Relaxed surfaces of SrMg6Cd2 (P4/mmm)

Miller indices refer to the conventional cell with roughly a = 4.7 Å, c = 10.6 Å. A slab's termination, or an adsorbate's site, needn't be the most stable one. Unless it was free, the lattice is the bulk crystal's, which may come from another functional.

A (112) slab (8 Cd, 24 Mg and 4 Sr atoms), relaxed in r2SCAN:
36
Lattice="6.6051 0 0 0 12.3517 0 0 0 25.2734" pbc="T T F"
Cd 0 5.762 7.922
Mg 1.655 3.418 8.176
Mg 4.95 3.418 8.176
Mg 0 0.788 8.41
Mg 3.303 0.796 8.356
Sr 3.303 7.049 8.591
Mg 1.707 10.562 8.699
Mg 4.898 10.562 8.699
Cd 0 8.305 9.085
Cd 3.303 4.155 10.447
Mg 1.664 1.758 10.934
Mg 4.941 1.758 10.934
Sr 0 5.292 11.319
Mg 0 11.459 11.25
Mg 3.303 11.457 11.264
Mg 1.639 8.786 11.475
Mg 4.966 8.786 11.475
Cd 3.303 6.496 12.044
Cd 0 2.313 13.229
Mg 1.664 0.023 13.799
Mg 4.941 0.023 13.799
Sr 3.303 3.517 13.955
Mg 0 9.703 14.01
Mg 3.303 9.702 14.023
Mg 1.639 7.051 14.339
Mg 4.966 7.051 14.339
Cd 0 4.654 14.827
Cd 3.303 0.504 16.188
Mg 1.595 10.599 16.575
Mg 5.01 10.599 16.575
Sr 0 1.761 16.683
Mg 0 8.013 16.917
Mg 3.303 8.021 16.863
Mg 1.648 5.391 17.097
Mg 4.957 5.391 17.097
Cd 3.303 3.047 17.352

A (001) slab (2 Cd, 6 Mg and 1 Sr atoms), relaxed in r2SCAN with the first 4 atoms held:
9
Lattice="4.6705 0 0 0 4.6705 0 0 0 24.4335" pbc="T T F"
Mg 2.335 0 10.813
Mg 0 2.335 10.813
Mg 0 0 12.919
Mg 2.335 2.335 12.919
Sr 0 0 7.972
Cd 2.335 2.335 8.982
Mg 2.335 0 15.039
Mg 0 2.335 15.039
Cd 2.335 2.335 16.821

A (113) slab (20 Cd, 60 Mg and 10 Sr atoms), relaxed in r2SCAN:
90
Lattice="6.6051 0 0 0 28.7819 0 0 0 27.3762" pbc="T T F"
Sr 0 28.732 8.038
Cd 3.303 0.924 8.619
Mg 1.616 3.274 8.55
Mg 4.99 3.274 8.55
Mg 0 5.919 8.693
Mg 3.303 5.886 8.711
Cd 0 15.449 8.682
Mg 1.682 17.837 8.739
Mg 4.923 17.837 8.739
Mg 0 20.417 8.918
Mg 3.303 20.45 8.892
Mg 1.652 8.529 8.958
Mg 4.954 8.529 8.958
Mg 1.628 23.054 9.227
Mg 4.977 23.054 9.227
Cd 3.303 10.859 9.256
Cd 0 25.425 9.325
Sr 0 12.13 10.066
Sr 3.303 26.545 10.269
Cd 3.303 13.1 10.937
Mg 1.671 15.5 11.034
Mg 4.934 15.5 11.034
Mg 1.669 1.115 11.058
Mg 4.937 1.115 11.058
Mg 0 3.744 11.186
Mg 3.303 3.743 11.17
Cd 0 27.528 11.208
Cd 0 8.875 11.326
Mg 1.643 6.412 11.379
Mg 4.962 6.412 11.379
Mg 0 18.146 11.357
Mg 3.303 18.166 11.368
Mg 1.65 20.837 11.591
Mg 4.955 20.837 11.591
Cd 3.303 23.283 11.585
Sr 3.303 9.804 12.48
Sr 0 24.241 12.683
Cd 0 10.84 13.379
Mg 1.652 13.229 13.35
Mg 4.953 13.229 13.35
Cd 3.303 25.27 13.605
Mg 1.655 27.642 13.56
Mg 4.95 27.642 13.56
Mg 0 1.511 13.688
Mg 3.303 1.511 13.688
Mg 0 15.902 13.688
Mg 3.303 15.902 13.688
Mg 1.655 4.162 13.816
Mg 4.95 4.162 13.816
Cd 3.303 6.534 13.771
Mg 1.652 18.575 14.026
Mg 4.953 18.575 14.026
Cd 0 20.964 13.997
Sr 0 7.563 14.694
Sr 3.303 22.001 14.896
Cd 3.303 8.521 15.791
Mg 1.65 10.968 15.785
Mg 4.955 10.968 15.785
Mg 3.303 13.638 16.008
Mg 0 13.658 16.019
Mg 1.643 25.392 15.998
Mg 4.962 25.392 15.998
Cd 0 22.929 16.05
Cd 0 4.276 16.168
Mg 0 28.06 16.19
Mg 3.303 28.061 16.207
Mg 1.669 1.908 16.318
Mg 4.937 1.908 16.318
Mg 1.671 16.305 16.342
Mg 4.934 16.305 16.342
Cd 3.303 18.704 16.439
Sr 3.303 5.259 17.108
Sr 0 19.674 17.311
Cd 0 6.379 18.051
Mg 1.628 8.75 18.149
Mg 4.977 8.75 18.149
Cd 3.303 20.945 18.12
Mg 1.652 23.275 18.418
Mg 4.954 23.275 18.418
Mg 0 11.387 18.459
Mg 3.303 11.355 18.484
Mg 1.682 13.967 18.637
Mg 4.923 13.967 18.637
Cd 0 16.355 18.694
Mg 0 25.885 18.683
Mg 3.303 25.918 18.665
Cd 3.303 2.099 18.757
Mg 1.616 28.531 18.826
Mg 4.99 28.531 18.826
Sr 0 3.073 19.338

A (111) slab (16 Cd, 48 Mg and 8 Sr atoms), relaxed in r2SCAN:
72
Lattice="6.6051 0 0 0 21.8947 0 0 0 27.9947" pbc="T T F"
Mg 3.303 3.921 7.737
Mg 0 3.96 7.747
Mg 1.614 1.42 8.476
Mg 4.991 1.42 8.476
Mg 1.706 12.74 8.896
Mg 4.899 12.74 8.896
Cd 3.303 18.369 9.011
Cd 0 7.721 9.054
Sr 0 19.821 9.267
Sr 3.303 9.194 9.438
Cd 3.303 21.158 9.383
Cd 0 10.526 9.572
Mg 1.668 16.062 9.751
Mg 4.937 16.062 9.751
Mg 1.667 5.478 9.854
Mg 4.938 5.478 9.854
Mg 0 2.929 10.782
Mg 3.303 2.9 10.763
Mg 0 13.945 11.169
Mg 3.303 13.911 11.205
Mg 1.663 0.344 11.589
Mg 4.943 0.344 11.589
Cd 0 17.411 11.773
Cd 3.303 6.713 11.903
Mg 1.606 11.419 11.93
Mg 5 11.419 11.93
Sr 3.303 18.83 12.416
Sr 0 8.011 12.475
Cd 0 20.111 12.715
Mg 1.67 4.522 12.956
Mg 4.935 4.522 12.956
Cd 3.303 9.325 12.953
Mg 1.65 15.5 13.255
Mg 4.955 15.5 13.255
Mg 0 1.975 13.792
Mg 3.303 1.95 13.791
Mg 3.303 12.945 14.203
Mg 0 12.97 14.204
Mg 1.653 21.315 14.74
Mg 4.952 21.315 14.74
Cd 0 5.596 15.042
Mg 1.632 10.399 15.039
Mg 4.973 10.399 15.039
Cd 3.303 16.704 15.28
Sr 3.303 6.909 15.52
Sr 0 17.985 15.578
Mg 1.697 3.502 16.065
Mg 4.908 3.502 16.065
Cd 0 8.208 16.092
Cd 3.303 19.404 16.221
Mg 1.64 14.576 16.406
Mg 4.965 14.576 16.406
Mg 0 1.01 16.79
Mg 3.303 0.975 16.826
Mg 0 12.021 17.232
Mg 3.303 11.991 17.212
Mg 1.636 9.443 18.141
Mg 4.969 9.443 18.141
Mg 1.634 20.753 18.244
Mg 4.971 20.753 18.244
Cd 3.303 4.395 18.422
Sr 0 5.726 18.556
Cd 0 15.657 18.612
Sr 3.303 16.995 18.727
Cd 3.303 7.2 18.941
Cd 0 18.447 18.983
Mg 1.597 2.181 19.098
Mg 5.008 2.181 19.098
Mg 1.688 13.5 19.519
Mg 4.917 13.5 19.519
Mg 3.303 10.961 20.248
Mg 0 10.999 20.258
